Relaxed structures from a DFT study of these cases:
- an O vacancy near the interface of amorphous Al2O3 on bixbyite In2O3(001)
- an O vacancy with added N near the interface of amorphous Al2O3 on bixbyite In2O3(001)

They can include metastable forms and reference structures, such as a clean host or a free molecule. Learned potentials proposed many of the starting structures, and made any amorphous part.

A periodic cell (Al44In48NO137, net moment 1 μB), relaxed in r2SCAN:
230
Lattice="10.1571 0 0 0 10.1571 0 0 0 26.5713" pbc="T T T"
O 6.491 4.034 0.117
O 1.959 4.527 0.251
O 3.879 9.477 0.342
In 2.675 7.772 0.94
In 7.877 2.699 1.11
In 0.085 4.967 1.069
In 7.602 7.758 1.134
In 0.213 9.835 1.058
In 5.29 0.578 1.243
In 2.707 2.799 1.224
In 5.345 5.438 1.245
O 9.315 1.245 2.084
O 1.198 6.442 2.134
O 6.31 9.1 2.128
O 4.202 4.04 2.224
O 4.006 6.798 2.325
O 1.72 9.172 2.405
O 3.662 1.345 2.539
O 8.742 4.139 2.474
O 6.793 6.341 2.516
O 9.075 8.661 2.462
O 6.506 1.745 2.619
O 1.371 3.64 2.67
In 7.827 0.124 3.318
In 2.657 5.25 3.311
In 0.482 7.765 3.647
In 9.979 2.677 3.675
In 5.52 7.762 3.663
In 4.919 2.681 3.758
In 2.666 0.156 3.984
In 7.794 5.226 4.054
O 1.351 1.705 4.825
O 6.447 3.68 4.824
O 9.109 6.811 4.801
O 4.004 8.724 4.755
O 8.747 1.271 4.859
O 3.66 4.143 4.9
O 1.733 6.359 4.88
O 6.793 9.19 4.851
O 6.321 6.439 5.23
O 1.253 9.111 5.205
O 4.101 1.334 5.271
O 9.211 4.033 5.256
In 0.156 0.494 6.217
In 2.69 2.707 6.218
In 7.782 2.694 6.228
In 5.224 4.9 6.237
In 0.16 5.587 6.224
In 2.674 7.779 6.22
In 7.756 7.777 6.208
In 5.23 9.963 6.207
O 6.344 1.357 7.168
O 1.277 4.05 7.2
O 4.107 6.443 7.199
O 9.188 9.115 7.177
O 3.647 9.205 7.546
O 1.727 1.278 7.574
O 9.125 1.72 7.632
O 6.802 4.128 7.558
O 8.728 6.36 7.558
O 6.413 8.738 7.628
O 4.031 3.662 7.667
O 1.336 6.818 7.653
In 7.763 0.155 8.399
In 2.693 5.245 8.431
In 0.516 2.694 8.755
In 5.581 2.706 8.771
In 4.87 7.793 8.765
In 9.94 7.783 8.771
In 2.683 0.172 9.105
In 7.767 5.249 9.099
O 9.13 3.667 9.829
O 6.803 1.282 9.911
O 4.027 1.738 9.924
O 6.419 6.83 9.889
O 1.326 8.762 9.883
O 1.736 4.121 9.977
O 3.638 6.387 9.965
O 8.716 9.202 9.956
O 6.38 4.067 10.318
O 9.182 6.435 10.347
O 4.089 9.16 10.317
O 1.263 1.364 10.363
In 7.824 2.692 11.247
In 5.207 0.534 11.317
In 0.173 4.88 11.269
In 5.254 5.614 11.306
In 2.671 7.834 11.293
In 7.731 7.776 11.338
In 0.121 9.986 11.315
In 2.707 2.682 11.356
O 4.138 4.061 12.181
O 6.274 9.121 12.239
O 1.218 6.447 12.327
O 9.2 1.356 12.377
O 6.46 1.774 12.568
O 8.826 4.101 12.572
O 6.757 6.362 12.745
O 4.007 6.901 12.673
O 9.095 8.759 12.679
O 1.684 9.201 12.672
O 1.401 3.659 12.761
O 3.671 1.359 12.865
In 2.709 5.307 13.38
In 7.655 0.14 13.456
In 5.056 2.826 13.823
In 0.399 7.722 13.834
In 10.03 2.706 13.894
In 5.454 7.799 13.921
In 7.945 5.188 14.131
In 2.57 0.116 14.265
O 3.932 4.462 14.815
O 8.863 6.93 14.887
O 6.968 8.911 14.876
N 6.716 3.675 14.963
O 4.139 9.096 14.993
O 1.093 1.434 15.093
O 8.704 1.114 15.198
O 5.873 1.213 15.164
O 2.059 6.337 15.231
O 9.473 4.157 15.316
O 1.08 8.929 15.453
O 5.364 6.235 15.587
Al 7.283 2.075 15.74
Al 8.03 8.095 15.948
Al 4.797 0.186 16.072
Al 10.135 0.199 16.1
O 3.381 1.224 16.279
Al 5.961 4.682 16.275
Al 3.122 5.022 16.311
O 1.698 3.912 16.424
Al 1.938 2.121 16.739
Al 0.137 4.807 16.705
Al 1.67 7.365 16.663
O 9.123 9.075 16.948
O 4.578 4.027 17.143
O 0.124 6.541 17.209
O 6.997 7.545 17.259
O 7.437 4.891 17.36
O 0.633 1.102 17.529
O 7.325 2.067 17.531
O 2.86 6.192 17.644
O 5.577 9.899 17.564
O 1.466 8.55 18.027
O 9.777 3.967 18.288
Al 8.006 3.494 18.371
Al 7.574 6.324 18.371
Al 9.877 8.146 18.376
O 2.416 2.763 18.508
Al 5.838 8.302 18.536
Al 4.135 3.175 18.586
Al 6.534 0.81 18.685
O 4.143 8.036 19.004
Al 0.762 0.728 19.269
O 5.016 1.805 19.384
Al 1.073 3.604 19.367
Al 3.392 6.261 19.396
O 6.184 6.59 19.359
O 8.872 6.97 19.429
Al 2.591 8.739 19.366
O 6.863 9.378 19.534
O 9.757 9.544 19.62
O 6.942 3.908 19.697
O 4.272 4.57 19.654
O 2.454 0.287 19.782
O 7.701 1.425 20.035
O 0.274 2.206 20.167
O 1.866 4.871 20.288
O 2.097 7.328 20.288
Al 5.943 5.309 20.569
Al 8.237 9.838 20.646
Al 3.939 1.017 20.779
Al 6.491 2.56 20.894
O 4.293 6.281 21.202
Al 8.556 6.794 21.24
Al 3.685 4.254 21.42
O 3.107 2.485 21.517
Al 9.266 2.275 21.572
Al 1.655 6.178 21.632
O 5.543 1.222 21.734
O 7.3 5.686 21.713
O 5.45 3.949 21.77
O 7.888 8.38 21.789
O 3.741 9.503 21.774
O 9.167 0.543 22.018
O 10.042 6.13 21.991
O 7.757 2.957 22.089
Al 3.994 7.73 22.194
O 0.155 3.398 22.51
O 2.512 4.687 22.719
Al 1.836 2.865 22.819
O 1.493 0.98 22.94
O 2.398 7.362 22.853
Al 6.929 4.243 23.067
Al 2.936 0.006 23.201
Al 6.946 8.302 23.339
Al 0.007 0.084 23.395
Al 9.949 4.967 23.394
Al 5.738 1.193 23.477
O 5.221 7.75 23.489
O 0.112 8.579 23.948
O 6.907 10.028 23.98
O 4.115 0.926 24.122
O 6.166 2.74 24.157
O 8.425 4.676 24.156
O 6.12 5.401 24.154
O 7.952 7.379 24.429
Al 1.757 7.714 24.532
O 1.673 3.148 24.601
O 0.85 5.883 24.553
O 2.497 9.361 24.655
O 9.499 1.061 24.78
Al 4.833 6.37 24.884
Al 2.335 4.875 25.13
O 4.119 4.596 25.317
Al 7.487 5.797 25.253
Al 7.932 0.358 25.373
O 3.136 6.819 25.434
Al 9.452 7.774 25.387
Al 0.477 2.257 25.57
Al 5.278 3.278 25.573
Al 3.236 0.48 25.747
O 6.025 6.742 26.281
O 0.881 8.078 26.32
O 8.615 9.151 26.303
O 4.23 2.015 26.43
O 1.6 1.177 26.527
O 6.948 1.18 26.514
O 8.793 6.343 26.535
O 9.595 3.232 26.55

A periodic cell (Al44In48NO137, charge -1), relaxed in r2SCAN:
230
Lattice="10.1571 0 0 0 10.1571 0 0 0 26.5713" pbc="T T T"
O 6.57 3.999 0.136
O 1.956 4.532 0.182
O 3.87 9.41 0.324
In 2.648 7.712 0.903
In 0.092 4.936 1.008
In 7.881 2.659 1.141
In 5.283 5.383 1.149
In 7.582 7.702 1.122
In 0.203 9.781 1.062
In 5.263 0.53 1.247
In 2.711 2.8 1.163
O 9.309 1.201 2.093
O 1.176 6.402 2.119
O 6.301 9.062 2.119
O 4.195 4 2.217
O 3.983 6.755 2.284
O 1.714 9.118 2.398
O 3.644 1.319 2.518
O 8.761 4.121 2.47
O 6.747 6.285 2.484
O 9.058 8.614 2.453
O 6.492 1.702 2.629
O 1.374 3.607 2.627
In 7.82 0.088 3.313
In 2.644 5.218 3.285
In 0.475 7.729 3.632
In 5.499 7.718 3.63
In 4.904 2.658 3.742
In 9.984 2.662 3.656
In 2.652 0.135 3.959
In 7.78 5.208 4.024
O 3.997 8.701 4.721
O 8.742 1.252 4.849
O 1.348 1.694 4.805
O 6.434 3.665 4.809
O 9.095 6.792 4.79
O 6.783 9.161 4.834
O 3.647 4.128 4.885
O 1.724 6.335 4.864
O 9.205 4.019 5.241
O 6.313 6.423 5.215
O 1.239 9.096 5.186
O 4.089 1.317 5.255
In 0.15 0.486 6.2
In 2.685 2.697 6.208
In 7.775 2.685 6.203
In 5.216 4.89 6.218
In 0.147 5.575 6.213
In 2.664 7.769 6.192
In 7.75 7.764 6.197
In 5.228 9.953 6.18
O 6.345 1.35 7.144
O 1.265 4.044 7.193
O 4.097 6.439 7.18
O 9.184 9.109 7.169
O 1.708 1.276 7.54
O 6.81 4.128 7.547
O 8.728 6.353 7.549
O 3.636 9.197 7.503
O 9.112 1.726 7.619
O 4.029 3.679 7.643
O 1.332 6.816 7.637
O 6.411 8.744 7.603
In 7.762 0.154 8.39
In 2.687 5.25 8.418
In 0.482 2.702 8.739
In 5.602 2.713 8.745
In 4.867 7.784 8.728
In 9.941 7.778 8.769
In 2.68 0.171 9.064
In 7.764 5.253 9.104
O 4.033 1.739 9.794
O 6.422 6.84 9.824
O 6.829 1.298 9.904
O 9.123 3.674 9.879
O 1.334 8.762 9.873
O 8.721 9.208 9.949
O 1.696 4.154 9.961
O 3.643 6.373 9.973
O 1.234 1.368 10.291
O 6.378 4.062 10.327
O 9.187 6.438 10.335
O 4.096 9.139 10.253
In 5.221 0.504 11.241
In 2.691 2.723 11.231
In 7.838 2.719 11.302
In 0.135 4.895 11.326
In 5.272 5.649 11.299
In 2.689 7.841 11.285
In 7.716 7.798 11.325
In 0.148 9.988 11.31
O 4.13 4.089 12.183
O 1.237 6.454 12.305
O 6.255 9.121 12.266
O 9.262 1.378 12.379
O 3.565 1.288 12.482
O 6.489 1.719 12.557
O 6.81 6.344 12.586
O 8.845 4.113 12.731
O 4.026 6.967 12.726
O 9.113 8.763 12.672
O 1.711 9.185 12.673
O 1.427 3.674 12.759
In 7.711 0.156 13.446
In 2.732 5.342 13.383
In 4.983 2.724 13.666
In 0.396 7.696 13.846
In 10.152 2.683 13.933
In 2.747 0.123 14.147
In 5.371 7.891 14.104
In 7.701 5.258 14.173
O 4.724 1.028 14.734
N 6.579 3.512 14.935
O 3.797 4.416 14.895
O 8.86 6.881 14.906
O 6.967 9.026 14.889
O 8.803 1.151 15.17
O 1.327 1.446 15.188
O 5.939 6.215 15.248
O 1.983 6.356 15.186
O 1.048 8.94 15.413
O 3.869 8.944 15.477
O 9.256 3.771 15.607
Al 7.886 2.586 15.838
Al 5.4 4.64 15.757
Al 8.007 8.102 15.924
Al 0.048 0.187 16.121
Al 4.503 0.323 16.285
Al 2.879 5.052 16.361
O 1.467 4.003 16.54
Al 1.714 7.48 16.61
Al 1.863 2.247 16.935
O 9.117 9.095 16.917
Al 9.96 4.844 16.979
O 3.517 1.586 17.058
O 4.481 4.221 17.184
O 0.182 6.604 17.273
O 7.003 7.649 17.289
O 8.003 4.971 17.43
O 5.751 10.115 17.428
O 7.509 2.199 17.543
O 0.571 1.148 17.582
O 2.984 6.375 17.554
O 1.436 8.672 17.97
Al 7.448 6.334 18.33
Al 9.845 8.15 18.339
Al 5.891 8.548 18.361
Al 4.056 3.081 18.47
Al 6.632 0.956 18.64
Al 8.107 3.558 18.555
O 2.295 2.911 18.678
O 9.856 3.999 18.65
O 4.236 8.27 18.889
O 5.903 6.42 19.14
Al 3.885 6.396 19.205
Al 0.756 0.727 19.318
Al 2.613 8.773 19.253
O 5.072 1.844 19.419
O 8.715 7.04 19.416
O 6.87 9.476 19.491
O 9.75 9.53 19.649
Al 1.084 3.606 19.699
O 6.878 3.936 19.697
O 4.17 4.521 19.683
O 2.462 0.286 19.784
O 7.742 1.492 20.03
O 2.207 7.286 20.08
O 0.3 2.124 20.334
Al 5.869 5.25 20.55
Al 8.218 9.879 20.643
Al 3.961 1.01 20.77
O 1.841 4.756 20.802
Al 6.46 2.563 20.888
O 4.397 6.359 21.148
Al 8.457 6.844 21.201
Al 1.534 6.398 21.419
O 3.093 2.41 21.549
Al 3.613 4.22 21.485
O 5.57 1.194 21.747
Al 9.291 2.266 21.692
O 7.223 5.724 21.658
O 5.431 3.925 21.78
O 7.804 8.42 21.774
O 3.753 9.479 21.77
O 9.973 6.212 21.919
O 9.102 0.529 22.081
O 7.766 2.997 22.071
Al 4.014 7.717 22.18
O 0.221 3.392 22.613
O 2.368 7.309 22.736
O 1.464 0.918 22.96
Al 1.922 2.791 22.95
Al 6.889 4.25 23.038
O 2.9 4.4 23.155
Al 2.925 10.129 23.179
Al 9.942 5.002 23.332
Al 6.909 8.313 23.341
Al 10.142 0.034 23.41
Al 5.709 1.181 23.487
O 5.199 7.747 23.514
O 0.108 8.521 23.925
O 6.866 10.014 24.012
O 4.083 0.899 24.12
O 8.411 4.712 24.09
O 6.088 5.382 24.149
O 6.159 2.722 24.166
O 7.936 7.382 24.407
O 0.892 5.832 24.463
Al 1.749 7.623 24.468
O 2.506 9.276 24.614
O 1.708 2.971 24.723
O 9.475 0.995 24.803
Al 4.85 6.38 24.893
Al 2.441 4.758 25.012
Al 7.485 5.79 25.221
O 3.144 6.767 25.339
Al 7.902 0.321 25.393
Al 9.44 7.754 25.375
Al 0.453 2.161 25.615
Al 5.339 3.223 25.632
O 4.232 4.61 25.625
Al 3.212 0.41 25.733
O 6.058 6.75 26.268
O 0.875 8.021 26.293
O 8.602 9.113 26.31
O 4.234 1.953 26.429
O 6.927 1.155 26.53
O 8.799 6.312 26.497
O 1.577 1.068 26.564
O 9.582 3.171 26.561

A periodic cell (Al44In48NO137, charge +3, net moment 2 μB), relaxed in HSE06:
230
Lattice="10.1571 0 0 0 10.1571 0 0 0 26.5713" pbc="T T T"
O 1.534 1.076 0.007
O 9.567 3.169 0.006
O 6.446 3.975 0.169
O 1.899 4.508 0.213
O 3.819 9.404 0.368
In 2.581 7.75 0.98
In 7.836 2.667 1.134
In 0.056 4.92 1.092
In 0.145 9.858 1.132
In 2.679 2.797 1.232
In 5.289 5.426 1.213
In 7.596 7.731 1.17
In 5.237 0.521 1.27
O 9.257 1.247 2.133
O 1.139 6.422 2.15
O 6.289 9.069 2.132
O 4.155 4.035 2.219
O 3.952 6.777 2.303
O 1.655 9.156 2.41
O 3.618 1.333 2.548
O 8.707 4.128 2.481
O 6.735 6.322 2.499
O 9.035 8.662 2.486
O 6.449 1.712 2.627
O 1.334 3.636 2.658
In 7.777 0.132 3.346
In 2.618 5.244 3.311
In 4.885 2.686 3.749
In 9.945 2.69 3.688
In 0.445 7.758 3.663
In 5.474 7.754 3.651
In 2.63 0.166 3.989
In 7.757 5.231 4.043
O 3.978 8.739 4.741
O 1.321 1.723 4.83
O 6.41 3.692 4.827
O 9.071 6.814 4.806
O 8.712 1.287 4.878
O 3.632 4.156 4.897
O 1.705 6.37 4.878
O 6.749 9.2 4.857
O 6.295 6.455 5.219
O 1.229 9.129 5.202
O 4.072 1.354 5.274
O 9.178 4.053 5.258
In 0.132 0.522 6.205
In 2.667 2.731 6.205
In 7.753 2.721 6.215
In 5.195 4.925 6.213
In 0.134 5.604 6.207
In 2.656 7.801 6.193
In 7.726 7.798 6.193
In 5.209 9.994 6.188
O 6.315 1.391 7.191
O 1.256 4.084 7.204
O 4.092 6.475 7.194
O 9.158 9.152 7.158
O 3.634 9.234 7.534
O 1.696 1.321 7.574
O 9.096 1.764 7.639
O 6.783 4.163 7.565
O 8.72 6.402 7.562
O 1.327 6.845 7.633
O 6.402 8.784 7.627
O 4.008 3.706 7.66
In 7.739 0.21 8.367
In 2.68 5.29 8.396
In 0.481 2.751 8.724
In 5.569 2.769 8.741
In 4.853 7.837 8.722
In 9.948 7.835 8.705
In 2.684 0.222 9.063
In 7.771 5.281 9.075
O 6.803 1.36 9.944
O 4.015 1.817 9.921
O 9.128 3.722 9.878
O 6.411 6.872 9.864
O 1.325 8.81 9.85
O 8.729 9.281 9.906
O 1.716 4.203 9.973
O 3.629 6.44 9.959
O 1.263 1.44 10.331
O 6.371 4.128 10.339
O 9.205 6.49 10.336
O 4.086 9.219 10.308
In 5.202 0.624 11.238
In 7.756 7.846 11.205
In 2.661 7.876 11.248
In 0.142 10.066 11.218
In 2.665 2.78 11.297
In 7.785 2.77 11.253
In 0.18 4.952 11.265
In 5.238 5.691 11.258
O 6.342 9.258 12.129
O 4.126 4.156 12.18
O 9.222 1.461 12.381
O 1.232 6.489 12.44
O 8.774 4.177 12.615
O 9.115 8.826 12.569
O 1.699 9.29 12.594
O 6.426 1.829 12.69
O 6.764 6.514 12.708
O 4.005 6.981 12.682
O 3.625 1.404 12.82
O 1.37 3.734 12.754
In 7.796 0.186 13.329
In 2.744 5.349 13.461
In 4.893 2.838 13.723
In 5.443 8.118 13.682
In 0.419 7.91 13.767
In 10.027 2.803 13.91
In 8.072 5.476 14.015
In 2.518 0.207 14.211
O 3.763 4.15 14.835
O 6.98 9.057 14.807
O 8.929 7.111 14.872
O 4.212 9.352 14.91
O 1.084 1.539 15.13
O 8.694 0.95 15.25
O 6.397 2.749 15.34
O 9.242 4.197 15.33
N 6.099 5.521 15.286
O 5.333 6.462 15.328
O 1.089 9.094 15.326
O 2.332 6.269 15.427
Al 8.004 8.198 15.924
Al 0.013 0.174 16.098
Al 7.25 1.414 16.117
O 1.569 3.874 16.446
Al 3.128 4.811 16.366
O 3.356 1.218 16.524
Al 6.168 4.027 16.506
Al 4.465 10.042 16.507
Al 1.861 2.111 16.807
Al 0.006 4.707 16.752
Al 1.755 6.995 16.919
O 6.095 0.369 16.967
O 9.154 9.043 16.959
O 4.6 3.898 17.227
O 0.104 6.419 17.211
O 6.998 7.526 17.227
O 7.503 4.749 17.46
O 0.627 1.026 17.571
O 7.563 2.102 17.704
O 2.931 5.938 17.85
O 4.312 8.855 17.878
O 1.491 8.317 18.091
Al 7.511 6.265 18.348
O 9.829 3.987 18.421
Al 9.844 8.119 18.371
Al 5.843 8.142 18.501
O 2.337 2.811 18.563
Al 4.079 2.983 18.636
Al 8.144 3.465 18.593
Al 6.569 0.859 18.711
Al 2.893 8.865 18.987
Al 0.769 0.689 19.324
O 4.972 1.599 19.328
O 6.005 6.501 19.271
O 8.791 6.945 19.392
O 6.735 9.359 19.381
Al 1.087 3.652 19.512
Al 3.321 5.871 19.63
O 9.739 9.497 19.608
O 2.489 0.255 19.695
O 6.947 3.817 19.791
O 4.257 4.289 19.789
O 7.688 1.319 20.113
O 3.396 7.618 20.06
O 0.282 2.187 20.215
O 1.811 5.082 20.387
Al 5.95 5.207 20.644
Al 8.227 9.781 20.654
Al 3.981 0.929 20.84
Al 6.604 2.477 21.036
Al 8.546 6.758 21.236
O 4.339 5.924 21.383
O 3.144 2.382 21.571
Al 3.874 4.079 21.631
Al 9.364 2.174 21.682
O 7.293 5.678 21.667
O 7.831 8.348 21.722
O 5.592 1.165 21.772
O 3.76 9.529 21.79
O 5.59 3.785 21.879
Al 3.933 7.654 21.915
O 9.204 0.444 22.022
O 9.95 5.973 21.986
O 7.878 2.902 22.186
Al 1.587 5.816 22.183
O 0.242 3.337 22.552
O 2.337 7.334 22.666
O 2.647 4.463 22.846
O 1.489 0.881 22.941
Al 1.891 2.704 22.929
Al 6.9 4.074 23.216
Al 2.951 10.079 23.221
O 5.16 7.7 23.314
Al 6.873 8.241 23.299
Al 9.769 4.818 23.395
Al 0.012 10.146 23.429
Al 5.703 1.094 23.532
O 0.098 8.476 23.924
O 6.882 9.952 23.998
O 6.096 5.362 24.11
O 4.077 0.879 24.16
O 6.155 2.639 24.222
O 0.939 5.685 24.223
O 8.344 4.575 24.272
O 7.921 7.351 24.394
Al 1.746 7.659 24.495
O 1.704 2.988 24.677
O 2.472 9.287 24.658
O 9.479 0.998 24.772
Al 4.796 6.312 24.796
Al 2.374 4.768 25.104
O 3.093 6.67 25.238
Al 7.411 5.813 25.268
Al 7.904 0.313 25.389
O 4.141 4.496 25.366
Al 9.41 7.757 25.395
Al 0.447 2.176 25.621
Al 5.261 3.169 25.657
Al 3.176 0.413 25.786
O 5.969 6.699 26.226
O 0.893 7.873 26.224
O 8.639 9.131 26.328
O 6.913 1.128 26.53
O 4.174 1.931 26.471
O 8.745 6.33 26.519

A periodic cell (Al44In48NO137, charge +2, net moment 1 μB), relaxed in HSE06:
230
Lattice="10.1571 0 0 0 10.1571 0 0 0 26.5713" pbc="T T T"
O 9.569 3.185 0.003
O 6.426 3.982 0.158
O 1.921 4.496 0.261
O 3.83 9.421 0.366
In 2.606 7.753 0.969
In 7.837 2.67 1.122
In 0.057 4.922 1.101
In 0.164 9.82 1.097
In 2.684 2.779 1.25
In 5.304 5.431 1.237
In 7.592 7.736 1.165
In 5.249 0.535 1.261
O 9.275 1.232 2.11
O 1.151 6.42 2.148
O 6.29 9.075 2.131
O 4.164 4.035 2.227
O 3.963 6.782 2.312
O 1.673 9.157 2.415
O 8.707 4.122 2.48
O 6.749 6.327 2.509
O 9.043 8.655 2.479
O 3.634 1.33 2.554
O 6.462 1.718 2.624
O 1.34 3.628 2.676
In 7.795 0.13 3.333
In 2.624 5.242 3.314
In 9.949 2.676 3.686
In 0.457 7.761 3.659
In 5.487 7.762 3.66
In 4.897 2.687 3.756
In 2.637 0.163 3.993
In 7.77 5.233 4.051
O 3.988 8.743 4.747
O 1.331 1.718 4.836
O 6.421 3.694 4.827
O 9.082 6.817 4.801
O 8.721 1.285 4.873
O 3.642 4.154 4.901
O 1.713 6.372 4.878
O 6.764 9.204 4.852
O 6.307 6.457 5.222
O 1.235 9.127 5.206
O 4.083 1.356 5.276
O 9.189 4.052 5.255
In 0.143 0.522 6.215
In 2.676 2.731 6.215
In 7.764 2.723 6.221
In 5.206 4.925 6.221
In 0.144 5.606 6.211
In 2.663 7.802 6.199
In 7.74 7.804 6.197
In 5.222 9.999 6.194
O 6.327 1.398 7.196
O 1.265 4.084 7.204
O 4.096 6.475 7.182
O 9.169 9.154 7.167
O 8.733 6.402 7.549
O 3.639 9.239 7.534
O 1.708 1.322 7.583
O 9.11 1.765 7.638
O 6.794 4.164 7.561
O 1.335 6.85 7.637
O 6.41 8.797 7.616
O 4.02 3.704 7.665
In 7.748 0.216 8.382
In 2.687 5.288 8.405
In 0.493 2.751 8.74
In 4.86 7.84 8.717
In 9.958 7.834 8.722
In 5.582 2.772 8.761
In 2.697 0.224 9.08
In 7.779 5.289 9.075
O 6.425 6.882 9.812
O 4.029 1.811 9.931
O 9.13 3.716 9.877
O 3.641 6.442 9.941
O 1.332 8.818 9.874
O 8.74 9.289 9.914
O 6.813 1.361 9.959
O 1.719 4.194 9.973
O 1.275 1.431 10.345
O 6.382 4.132 10.328
O 9.211 6.492 10.315
O 4.095 9.221 10.308
In 7.755 7.86 11.207
In 5.213 0.617 11.274
In 2.682 2.777 11.31
In 7.793 2.783 11.28
In 0.167 4.944 11.277
In 5.261 5.711 11.252
In 2.673 7.874 11.251
In 0.15 10.069 11.252
O 4.149 4.151 12.161
O 6.338 9.259 12.174
O 9.231 1.46 12.403
O 1.244 6.487 12.375
O 8.776 4.187 12.627
O 6.791 6.54 12.594
O 9.139 8.829 12.582
O 6.445 1.849 12.706
O 1.37 3.712 12.748
O 4.003 6.985 12.651
O 1.699 9.272 12.659
O 3.658 1.401 12.828
In 7.8 0.179 13.356
In 2.76 5.346 13.415
In 4.923 2.861 13.747
In 0.432 7.847 13.769
In 5.484 8.019 13.755
In 10.041 2.794 13.941
In 7.974 5.447 14.045
In 2.586 0.178 14.221
O 3.7 4.117 14.814
O 8.93 7.102 14.839
O 7 9.074 14.841
O 4.232 9.332 14.959
O 1.121 1.427 15.132
N 6.159 5.427 15.17
O 5.305 6.412 15.202
O 8.739 0.932 15.271
O 9.29 4.184 15.335
O 2.186 6.251 15.306
O 6.368 2.683 15.415
O 1.167 8.884 15.487
Al 8.016 8.167 15.923
Al 0.051 0.113 16.133
Al 7.291 1.389 16.163
Al 3.097 4.888 16.311
Al 6.079 4.101 16.424
O 1.584 3.864 16.466
Al 4.492 10.045 16.545
O 3.391 1.224 16.571
Al 0.046 4.751 16.732
Al 1.661 7.233 16.691
Al 1.886 2.103 16.82
O 6.119 0.349 17.018
O 9.149 9.027 16.975
O 4.543 3.946 17.22
O 0.091 6.476 17.192
O 7.005 7.512 17.234
O 7.446 4.722 17.446
O 0.654 1.006 17.579
O 2.906 6.079 17.705
O 7.682 2.004 17.761
O 4.321 8.868 17.926
O 1.466 8.354 18.117
Al 7.49 6.231 18.339
O 9.807 4.015 18.392
Al 9.837 8.075 18.384
Al 8.122 3.471 18.547
Al 5.864 8.146 18.497
O 2.335 2.795 18.583
Al 4.077 3.004 18.619
Al 6.604 0.847 18.742
Al 2.881 8.85 19.001
Al 0.761 0.662 19.329
O 5.999 6.507 19.284
O 4.995 1.64 19.351
O 8.772 6.903 19.409
O 6.747 9.344 19.412
Al 1.046 3.636 19.46
Al 3.257 5.89 19.456
O 9.726 9.469 19.63
O 2.489 0.248 19.719
O 6.938 3.805 19.779
O 4.208 4.345 19.765
O 3.342 7.574 20.07
O 7.682 1.292 20.18
O 0.257 2.178 20.199
O 1.745 5.144 20.24
Al 5.925 5.214 20.642
Al 8.224 9.754 20.677
Al 3.961 0.936 20.84
Al 6.562 2.469 21.026
Al 8.53 6.729 21.25
O 4.362 5.928 21.449
O 3.131 2.401 21.577
Al 3.849 4.117 21.62
Al 9.305 2.161 21.653
O 7.288 5.634 21.685
O 7.818 8.319 21.744
O 5.556 1.158 21.782
O 3.749 9.511 21.791
O 5.557 3.781 21.858
Al 3.924 7.635 21.926
O 9.209 0.429 22.039
Al 1.588 5.869 21.96
O 9.966 5.986 22.013
O 7.83 2.881 22.189
O 0.182 3.323 22.543
O 2.51 4.51 22.726
O 2.312 7.316 22.665
Al 1.843 2.728 22.893
O 1.494 0.893 22.964
Al 6.911 4.109 23.177
Al 2.953 10.078 23.224
Al 6.86 8.242 23.321
Al 9.836 4.833 23.444
O 5.141 7.705 23.352
Al 0.019 10.152 23.443
Al 5.701 1.11 23.533
O 0.092 8.478 23.941
O 6.877 9.959 23.999
O 6.096 5.362 24.121
O 4.08 0.871 24.171
O 6.146 2.657 24.214
O 8.358 4.595 24.249
O 0.881 5.753 24.408
O 7.911 7.351 24.408
Al 1.725 7.641 24.493
O 1.662 3.053 24.65
O 2.469 9.274 24.652
O 9.482 0.996 24.791
Al 4.787 6.32 24.795
Al 2.328 4.807 25.155
O 4.098 4.507 25.277
Al 7.414 5.803 25.267
O 3.087 6.707 25.306
Al 7.901 0.311 25.388
Al 9.406 7.746 25.402
Al 0.447 2.192 25.615
Al 5.236 3.202 25.624
Al 3.18 0.415 25.777
O 5.962 6.693 26.236
O 0.867 7.97 26.287
O 8.607 9.119 26.321
O 6.92 1.132 26.53
O 4.177 1.954 26.465
O 8.745 6.325 26.529
O 1.552 1.099 26.559
